Relaxed surfaces of SiMn3Co4 (R-3m)

Miller indices refer to the conventional cell with roughly a = 4.0 Å, c = 19.5 Å. A slab's termination, or an adsorbate's site, needn't be the most stable one. Unless it was free, the lattice is the bulk crystal's, which may come from another functional.

A (11-20) slab (24 Co, 18 Mn and 6 Si atoms, net moment 89.4 μB), relaxed in r2SCAN:
48
Lattice="6.8953 0 0 2.2984 6.5124 0 0 0 24.2325" pbc="T T F"
Co 6.889 2.342 7.044
Co 2.305 4.17 7.044
Co 4.66 0.775 7.113
Mn 2.311 1.627 7.126
Mn 4.597 3.256 7.118
Mn 6.882 4.886 7.126
Co 4.534 5.737 7.113
Si 0 0 7.334
Si 3.448 0 9.137
Mn 5.754 1.632 9.116
Co 3.453 2.409 9.111
Mn 1.149 3.256 9.076
Co 5.741 4.103 9.111
Mn 3.44 4.881 9.116
Co 1.171 0.8 9.159
Co 8.023 5.712 9.159
Si 0 0 11.14
Co 4.601 0.793 11.117
Mn 2.309 1.628 11.131
Co 6.904 2.417 11.112
Mn 4.597 3.256 11.118
Co 2.289 4.095 11.112
Mn 6.885 4.884 11.131
Co 4.593 5.719 11.117
Si 3.448 0 13.093
Co 1.153 0.793 13.115
Mn 5.756 1.628 13.101
Co 3.457 2.417 13.121
Mn 1.149 3.256 13.115
Co 5.737 4.095 13.121
Mn 3.437 4.884 13.101
Co 8.04 5.719 13.115
Si 0 0 15.096
Co 4.619 0.8 15.073
Mn 2.306 1.632 15.117
Co 6.9 2.409 15.122
Co 2.293 4.103 15.122
Mn 6.888 4.881 15.117
Co 4.575 5.712 15.073
Mn 4.597 3.256 15.157
Si 3.448 0 16.899
Co 1.212 0.775 17.119
Mn 5.759 1.627 17.107
Mn 1.149 3.256 17.115
Mn 3.435 4.886 17.107
Co 7.981 5.737 17.119
Co 3.441 2.342 17.189
Co 5.753 4.17 17.189

A (01-18) slab (24 Co, 18 Mn and 6 Si atoms, net moment 88.5 μB), relaxed in r2SCAN:
48
Lattice="3.981 0 0 0 11.2666 0 0 0 24.2921" pbc="T T F"
Co 0 1.407 7.049
Mn 1.991 2.85 7.134
Co 0 4.303 7.129
Co 0 9.717 7.106
Mn 1.991 11.194 7.14
Mn 1.991 5.708 7.173
Co 0 7.125 7.177
Si 1.991 8.427 7.344
Mn 0 0.014 9.096
Co 1.991 1.435 9.144
Mn 0 2.837 9.098
Co 1.991 4.261 9.157
Si 0 5.633 9.163
Co 1.991 7.022 9.187
Mn 0 8.453 9.181
Co 1.991 9.855 9.17
Co 0 1.434 11.142
Si 1.991 2.814 11.135
Co 0 4.204 11.12
Co 0 7.029 11.135
Mn 1.991 0.04 11.163
Mn 1.991 5.617 11.158
Mn 1.991 8.473 11.176
Co 0 9.911 11.171
Mn 0 2.8 13.129
Co 1.991 4.195 13.121
Mn 0 5.633 13.116
Mn 0 8.49 13.135
Si 0 0.026 13.157
Co 1.991 1.406 13.15
Co 1.991 7.077 13.157
Co 1.991 9.903 13.172
Co 0 1.405 15.148
Co 0 4.251 15.122
Mn 1.991 5.654 15.111
Co 0 7.084 15.105
Si 1.991 8.474 15.129
Co 0 9.845 15.135
Mn 1.991 0.003 15.194
Mn 1.991 2.825 15.196
Si 0 5.679 16.948
Co 1.991 6.981 17.115
Mn 0 8.398 17.12
Co 1.991 1.433 17.244
Mn 0 2.913 17.153
Co 1.991 4.39 17.186
Co 1.991 9.804 17.164
Mn 0 11.257 17.159

A (10-14) slab (16 Co, 12 Mn and 4 Si atoms, net moment 60.7 μB), relaxed in r2SCAN with the first 16 atoms held:
32
Lattice="3.981 0 0 0 7.9714 0 0 0 24.1612" pbc="T T F"
Si 0 0 9.963
Mn 1.991 1.984 9.969
Mn 0 3.986 9.963
Mn 1.991 5.987 9.957
Co 1.991 0.013 11.36
Co 0 1.975 11.382
Co 1.991 3.959 11.388
Co 0 6 11.354
Mn 0 0.004 12.773
Si 1.991 1.988 12.779
Mn 0 3.973 12.785
Mn 1.991 5.974 12.779
Co 1.991 0.017 14.171
Co 0 2.001 14.177
Co 1.991 3.963 14.199
Co 0 5.948 14.205
Mn 1.991 1.994 7.05
Mn 0 4.059 7.064
Mn 0 7.92 7.059
Si 1.991 5.989 7.381
Co 0 1.966 8.493
Co 1.991 3.999 8.494
Co 0 6.013 8.544
Co 1.991 7.967 8.528
Si 0 3.969 15.518
Mn 1.991 1.973 15.598
Mn 1.991 5.981 15.61
Mn 0 7.959 15.661
Co 0 2.139 17.13
Co 1.991 3.961 17.078
Co 0 5.804 17.141
Co 1.991 0.014 17.221

A (0 1 -1 11) slab (28 Co, 21 Mn and 7 Si atoms, net moment 105.5 μB), relaxed in r2SCAN with the first 20 atoms held:
56
Lattice="3.981 0 0 1.9905 14.2203 0 0 0 25.1272" pbc="T T F"
Co 3.981 2.242 10.659
Mn 1.991 3.641 10.864
Co 3.981 5.027 11.044
Mn 1.991 6.435 11.268
Co 3.981 7.842 11.491
Mn 1.991 9.228 11.672
Co 3.981 10.627 11.877
Si 1.991 12.012 12.057
Co 3.981 13.398 12.237
Mn 3.981 0.576 12.443
Co 1.991 1.962 12.623
Mn 3.981 3.37 12.847
Co 1.991 4.778 13.07
Mn 3.981 6.163 13.25
Co 1.991 7.562 13.456
Si 3.981 8.947 13.636
Co 1.991 10.333 13.816
Mn 3.981 11.731 14.022
Co 1.991 13.117 14.202
Mn 1.991 0.305 14.425
Co 3.981 5.581 7.255
Si 1.991 6.989 7.419
Co 3.981 8.235 7.46
Mn 1.991 9.675 7.67
Co 3.981 11.166 7.807
Mn 1.991 12.582 8.098
Co 3.981 14.033 8.276
Mn 3.981 1.215 8.501
Co 1.991 2.619 8.685
Co 1.991 5.232 8.936
Si 3.981 3.905 9.006
Mn 3.981 6.704 9.329
Co 1.991 8.084 9.492
Mn 3.981 9.509 9.637
Co 1.991 10.909 9.884
Mn 3.981 12.31 10.041
Co 1.991 13.719 10.278
Si 1.991 0.86 10.471
Co 3.981 1.714 14.619
Mn 1.991 3.101 14.812
Co 3.981 4.512 15.014
Si 1.991 5.882 15.208
Co 3.981 7.237 15.415
Mn 1.991 8.641 15.639
Co 3.981 10.043 15.798
Mn 1.991 11.443 16.004
Co 3.981 12.899 16.22
Mn 3.981 0.078 16.446
Si 3.981 2.85 16.636
Co 1.991 1.539 16.657
Co 1.991 4.124 16.993
Mn 3.981 5.522 17.182
Co 1.991 6.919 17.41
Mn 3.981 8.37 17.602
Co 1.991 9.713 17.854
Mn 3.981 11.215 17.999

A (21-31) slab (32 Co, 24 Mn and 8 Si atoms, net moment 122.1 μB), relaxed in r2SCAN with the first 24 atoms held:
64
Lattice="6.9061 0 0 -3.4423 9.9544 0 0 0 24.5211" pbc="T T F"
Co -0.02 7.954 10.394
Si -2.295 7.167 10.554
Co 2.336 6.38 10.715
Mn -0.004 5.571 10.88
Co 4.627 4.784 11.041
Mn 2.306 3.982 11.204
Co -0.015 3.179 11.368
Mn 4.616 2.392 11.529
Co 2.275 1.583 11.694
Si 0 0.796 11.855
Co 4.631 0.009 12.015
Mn -1.152 9.154 12.18
Co 3.479 8.368 12.341
Mn 1.158 7.565 12.505
Co -1.163 6.762 12.668
Mn 3.468 5.976 12.829
Co 1.128 5.166 12.994
Si -1.147 4.38 13.155
Co 3.483 3.593 13.315
Mn 1.143 2.783 13.48
Co 5.774 1.997 13.641
Mn 3.453 1.194 13.805
Co 1.132 0.391 13.969
Mn 2.321 9.559 14.129
Mn 2.366 3.319 7.232
Co 5.15 4.138 7.276
Co 0.011 2.472 7.549
Mn 4.64 1.628 7.585
Co 2.219 0.812 7.694
Co 1.266 9.178 8.027
Si 0.03 0.065 8.106
Mn -1.132 8.344 8.249
Co 3.476 7.65 8.411
Mn 1.153 6.738 8.541
Co -1.154 5.868 8.75
Mn 3.445 5.203 8.919
Co 1.05 4.36 9.027
Co 3.497 2.814 9.363
Si -1.134 3.539 9.419
Mn 1.181 1.995 9.572
Mn 3.456 0.391 9.84
Co 5.773 1.202 9.76
Co -2.301 9.544 10.09
Mn 2.303 8.75 10.208
Co -0.019 8.751 14.321
Si -2.297 7.972 14.451
Co 2.339 7.177 14.644
Mn 0.002 6.371 14.802
Co 4.6 5.591 14.906
Mn 2.28 4.765 15.168
Co -0.05 3.946 15.263
Mn 4.571 3.192 15.43
Si 0.039 1.583 15.621
Co 2.277 2.369 15.64
Co 4.701 0.846 15.968
Mn 2.31 0.024 16.106
Co 3.492 9.227 16.264
Mn 1.164 8.352 16.429
Co -1.179 7.512 16.618
Mn 3.446 6.727 16.767
Si -1.219 5.172 16.875
Co 1.027 5.893 17.011
Co 3.44 4.323 17.27
Mn 0.989 3.436 17.38

A (12-32) slab (32 Co, 24 Mn and 8 Si atoms, net moment 121.6 μB), relaxed in r2SCAN with the first 24 atoms held:
64
Lattice="7.9714 0 0 -2.0068 8.6812 0 0 0 24.2942" pbc="T T F"
Mn -0.009 4.57 10.37
Si 3.976 4.57 10.37
Co 2.005 5.925 10.69
Co 5.951 5.952 10.696
Mn -0.022 7.318 11.018
Mn 3.98 7.306 11.015
Co 3.959 0.018 11.343
Co -1.994 8.672 11.337
Si 1.988 1.372 11.662
Mn 5.974 1.372 11.662
Co 0.017 2.727 11.981
Co 3.963 2.754 11.988
Mn 1.992 4.108 12.307
Mn 5.961 4.12 12.309
Co -0.036 5.501 12.635
Co 3.99 5.474 12.628
Mn 1.979 6.856 12.954
Si 5.965 6.856 12.954
Co -0.032 8.237 13.279
Co 3.993 8.21 13.273
Mn 0.004 0.91 13.598
Mn 3.973 0.922 13.601
Co 2.001 2.276 13.92
Co 5.948 2.303 13.926
Mn 0.068 8.115 7.108
Mn 3.83 8.108 7.093
Co 3.858 1.062 7.41
Co 0.073 0.891 7.483
Mn 5.97 2.272 7.737
Si 1.95 2.259 7.977
Co 0.059 3.641 8.033
Co 3.898 3.649 8.101
Mn 1.988 5.163 8.334
Mn 5.949 5.012 8.399
Co -0.095 6.402 8.767
Co 4.034 6.384 8.802
Mn 1.976 7.759 9.037
Si 5.962 7.794 9.174
Co 6.001 0.427 9.345
Co 1.963 0.438 9.408
Mn -0.01 1.84 9.711
Mn 3.976 1.822 9.715
Co 5.943 3.211 10.022
Co 2.008 3.214 10.061
Si 3.97 3.651 14.244
Mn -0.007 3.637 14.301
Co 5.939 5.022 14.523
Co 2.009 5.011 14.602
Mn -0.003 6.374 14.878
Mn 3.958 6.413 14.912
Co 1.926 7.825 15.332
Co 6.017 7.783 15.286
Si 2.013 0.509 15.385
Mn 5.972 0.443 15.532
Co 0.068 1.734 15.927
Co 3.92 1.798 15.858
Mn 1.981 3.199 16.219
Mn 5.961 3.175 16.199
Co 4.021 4.577 16.521
Co -0.091 4.63 16.587
Si 5.925 5.869 16.648
Mn 1.972 5.999 16.9
Co -0.243 7.434 16.973
Co 4.132 7.257 17.13

A (01-15) slab (32 Co, 24 Mn and 8 Si atoms, net moment 119.4 μB), relaxed in r2SCAN:
64
Lattice="3.981 0 0 0 17.3699 0 0 0 24.6208" pbc="T T F"
Mn 0 7.377 7.076
Co 1.991 5.886 7.347
Co 0 14.616 7.478
Mn 0 4.506 7.762
Mn 1.991 13.198 7.783
Co 1.991 3.039 8.083
Co 0 11.743 8.117
Si 0 1.814 8.621
Si 1.991 10.539 8.598
Co 0 9.247 8.742
Co 1.991 0.517 8.751
Mn 1.991 7.803 9.01
Mn 0 16.477 9.091
Co 1.991 15.147 9.32
Co 0 6.452 9.358
Mn 1.991 5.037 9.651
Mn 0 13.734 9.656
Co 0 3.652 10.041
Co 1.991 12.345 10.063
Mn 1.991 2.28 10.389
Mn 0 10.981 10.413
Co 0 0.885 10.733
Co 1.991 9.57 10.717
Si 0 8.232 11.026
Si 1.991 16.908 11.013
Co 1.991 6.903 11.322
Co 0 15.58 11.342
Mn 0 5.536 11.635
Mn 1.991 14.227 11.622
Co 1.991 4.173 11.979
Co 0 12.866 11.988
Mn 0 2.765 12.306
Mn 1.991 11.446 12.315
Co 1.991 1.344 12.633
Co 0 10.037 12.642
Mn 1.991 8.674 12.986
Mn 0 17.354 12.999
Co 0 7.308 13.299
Co 1.991 16.001 13.279
Si 1.991 5.979 13.595
Si 0 14.672 13.608
Co 0 4.641 13.904
Co 1.991 13.326 13.888
Mn 1.991 3.23 14.208
Mn 0 11.931 14.232
Co 0 1.865 14.558
Co 1.991 10.559 14.58
Mn 1.991 0.477 14.965
Mn 0 9.173 14.97
Co 1.991 7.759 15.263
Co 0 16.434 15.301
Mn 1.991 15.104 15.53
Mn 0 6.407 15.611
Co 1.991 4.963 15.879
Co 0 13.694 15.87
Si 0 3.672 16.023
Si 1.991 12.397 16
Co 1.991 2.467 16.504
Co 0 11.171 16.537
Mn 0 1.013 16.838
Mn 1.991 9.705 16.859
Co 1.991 16.964 17.143
Co 0 8.325 17.274
Mn 1.991 6.833 17.545

A (12-32) slab (32 Co, 24 Mn and 8 Si atoms, net moment 120.1 μB), relaxed in r2SCAN:
64
Lattice="7.9714 0 0 -2.0068 8.6812 0 0 0 24.6159" pbc="T T F"
Mn 4.018 8.083 7.159
Co 3.811 0.938 7.448
Co 0.209 0.783 7.589
Mn 5.99 2.205 7.702
Si 1.984 2.323 8.004
Co 0.064 3.607 8.019
Co 3.922 3.62 8.103
Mn 5.955 5.034 8.379
Mn 2.006 5.076 8.382
Co -0.081 6.486 8.675
Co 4.019 6.372 8.835
Mn 1.998 7.757 9.068
Si 5.933 7.756 9.227
Co 1.952 0.411 9.346
Co 6.002 0.431 9.375
Mn -0.002 1.844 9.725
Mn 3.971 1.811 9.701
Co 5.946 3.207 9.992
Co 2.01 3.215 10.097
Mn -0.01 4.59 10.3
Si 3.982 4.554 10.389
Co 2.013 5.926 10.687
Co 5.949 5.931 10.699
Mn -0.018 7.29 10.99
Mn 3.982 7.313 11.048
Co 3.954 0.006 11.328
Co 0.025 0.002 11.371
Si 1.987 1.375 11.658
Mn 5.974 1.381 11.653
Co 0.021 2.745 11.989
Co 3.953 2.754 11.977
Mn 1.983 4.131 12.337
Mn 5.97 4.097 12.279
Co -0.039 5.483 12.627
Co 3.999 5.474 12.639
Mn 1.979 6.847 12.963
Si 5.966 6.853 12.958
Co -0.043 8.226 13.245
Co 3.998 8.222 13.288
Mn -0.001 0.938 13.626
Mn 3.971 0.915 13.568
Co 2.004 2.297 13.917
Co 5.94 2.302 13.929
Si 3.971 3.674 14.227
Mn -0.009 3.638 14.316
Co 5.943 5.013 14.519
Co 2.006 5.021 14.624
Mn -0.017 6.384 14.891
Mn 3.982 6.417 14.915
Co 1.95 7.797 15.241
Co 6 7.817 15.27
Si 2.02 0.472 15.389
Mn 5.954 0.472 15.548
Co 3.934 1.856 15.781
Co 0.062 1.742 15.941
Mn 1.997 3.194 16.237
Mn 5.946 3.152 16.234
Co 4.031 4.608 16.513
Co -0.082 4.621 16.597
Si 5.969 5.905 16.612
Mn 1.963 6.023 16.914
Co -0.227 7.445 17.027
Co 4.141 7.29 17.168
Mn 3.935 0.145 17.457

A (01-15) slab (16 Co, 12 Mn and 4 Si atoms, net moment 60.7 μB), relaxed in r2SCAN with the first 12 atoms held:
32
Lattice="3.981 0 0 1.9905 8.685 0 0 0 24.2851" pbc="T T F"
Co 1.991 7.774 10.333
Mn 3.981 6.418 10.668
Co 1.991 5.04 10.986
Si 3.981 3.684 11.322
Co 1.991 2.327 11.657
Mn 3.981 0.95 11.975
Co 3.981 8.279 12.31
Mn 1.991 6.886 12.614
Co 3.981 5.493 12.918
Mn 1.991 4.137 13.254
Co 3.981 2.759 13.571
Si 1.991 1.403 13.907
Co 1.991 4.349 7.249
Mn 3.981 2.858 7.406
Co 1.991 1.401 7.666
Mn 1.991 8.624 8.063
Co 3.981 7.19 8.381
Si 1.991 5.968 8.886
Co 3.981 4.659 8.995
Mn 1.991 3.23 9.345
Co 3.981 1.877 9.687
Mn 1.991 0.475 9.96
Co 3.981 0.074 14.225
Mn 3.981 7.364 14.542
Co 1.991 5.99 14.909
Mn 3.981 4.622 15.225
Co 1.991 3.178 15.541
Mn 3.981 1.844 15.89
Co 1.991 0.45 16.192
Si 1.991 7.829 16.336
Co 3.981 6.644 16.845
Mn 1.991 5.094 17.183

A (21-31) slab (32 Co, 24 Mn and 8 Si atoms, net moment 121.5 μB), relaxed in r2SCAN with the first 24 atoms held:
64
Lattice="6.9061 0 0 -3.4423 9.9544 0 0 0 24.5178" pbc="T T F"
Si -2.295 7.167 10.391
Co 2.336 6.38 10.551
Mn -0.004 5.571 10.716
Co 4.627 4.784 10.877
Mn 2.306 3.982 11.041
Co -0.015 3.179 11.204
Mn 4.616 2.392 11.365
Co 2.275 1.583 11.53
Si 0 0.796 11.691
Co 4.631 0.009 11.851
Mn -1.152 9.154 12.016
Co 3.479 8.368 12.177
Mn 1.158 7.565 12.341
Co -1.163 6.762 12.505
Mn 3.468 5.976 12.665
Co 1.128 5.166 12.83
Si -1.147 4.38 12.991
Co 3.483 3.593 13.151
Mn 1.143 2.783 13.317
Co 5.774 1.997 13.477
Mn 3.453 1.194 13.641
Co 1.132 0.391 13.805
Mn 2.321 9.559 13.965
Co -0.02 8.75 14.131
Mn 2.351 3.309 7.098
Mn 4.64 1.608 7.441
Co 0.049 2.433 7.398
Co 2.227 0.813 7.532
Si 0.029 0.068 7.948
Co 1.277 9.175 7.855
Mn -1.137 8.359 8.084
Co 3.475 7.653 8.239
Mn 1.17 6.733 8.384
Co -1.145 5.889 8.59
Mn 3.445 5.212 8.767
Co 1.045 4.352 8.86
Co 3.521 2.821 9.2
Si -1.126 3.553 9.211
Mn 1.184 1.992 9.414
Co 5.775 1.21 9.597
Mn 3.459 0.389 9.683
Co -2.299 9.543 9.926
Mn 2.305 8.753 10.046
Co -0.019 7.943 10.203
Si -2.298 7.972 14.299
Co 2.34 7.182 14.485
Mn 0.007 6.374 14.641
Co 4.611 5.599 14.749
Mn 2.29 4.777 15
Co -0.016 3.957 15.078
Mn 4.582 3.214 15.203
Si 0.021 1.619 15.494
Co 2.31 2.364 15.454
Co 4.682 0.909 15.861
Mn 2.306 -0.001 15.955
Co 3.461 9.232 16.097
Mn 1.148 8.373 16.282
Co -1.172 7.482 16.453
Mn 3.444 6.708 16.624
Si -1.199 5.083 16.73
Co 1.018 5.893 16.835
Co 3.52 4.24 17.061
Co 5.603 2.684 17.203
Mn 1.079 3.459 17.223

A (0 1 -1 14) slab (32 Co, 24 Mn and 8 Si atoms, net moment 122.7 μB), relaxed in r2SCAN:
64
Lattice="3.981 0 0 0 17.3571 0 0 0 24.6477" pbc="T T F"
Mn 0 5.475 7.118
Co 1.991 6.959 7.393
Co 0 15.526 7.61
Mn 0 8.272 7.774
Si 1.991 16.917 7.905
Co 0 0.795 8.064
Co 1.991 9.701 8.092
Mn 1.991 2.232 8.361
Mn 0 11.077 8.447
Co 0 3.626 8.727
Co 1.991 12.454 8.739
Mn 1.991 5.062 9.081
Si 0 13.7 9.209
Co 1.991 15.023 9.25
Co 0 6.44 9.414
Mn 1.991 7.823 9.701
Mn 0 16.454 9.781
Co 0 9.196 10.05
Co 1.991 0.462 10.061
Mn 0 1.849 10.353
Si 1.991 10.529 10.383
Co 1.991 3.233 10.712
Co 0 11.875 10.693
Mn 0 4.596 11.027
Mn 1.991 13.253 11.014
Co 1.991 5.981 11.364
Co 0 14.618 11.352
Si 0 7.334 11.677
Mn 1.991 16.01 11.667
Co 0 0.046 12.042
Co 1.991 8.689 11.977
Mn 1.991 1.419 12.337
Mn 0 10.046 12.311
Co 1.991 11.419 12.605
Co 0 2.775 12.671
Si 1.991 4.131 12.971
Mn 0 12.812 12.981
Co 0 5.484 13.284
Co 1.991 14.204 13.296
Mn 1.991 6.869 13.621
Mn 0 15.569 13.634
Co 0 8.232 13.935
Co 1.991 16.947 13.955
Si 0 0.936 14.265
Mn 1.991 9.616 14.294
Co 1.991 2.269 14.598
Co 0 11.002 14.587
Mn 0 3.642 14.947
Mn 1.991 12.368 14.867
Co 1.991 5.025 15.234
Co 0 13.799 15.398
Si 1.991 15.122 15.438
Mn 0 6.403 15.566
Co 1.991 7.839 15.921
Co 0 16.368 15.908
Mn 1.991 0.388 16.201
Mn 0 9.233 16.286
Co 0 1.764 16.555
Co 1.991 10.67 16.583
Si 0 11.905 16.743
Mn 1.991 3.193 16.873
Co 1.991 13.296 17.037
Co 0 4.506 17.255
Mn 1.991 5.99 17.53
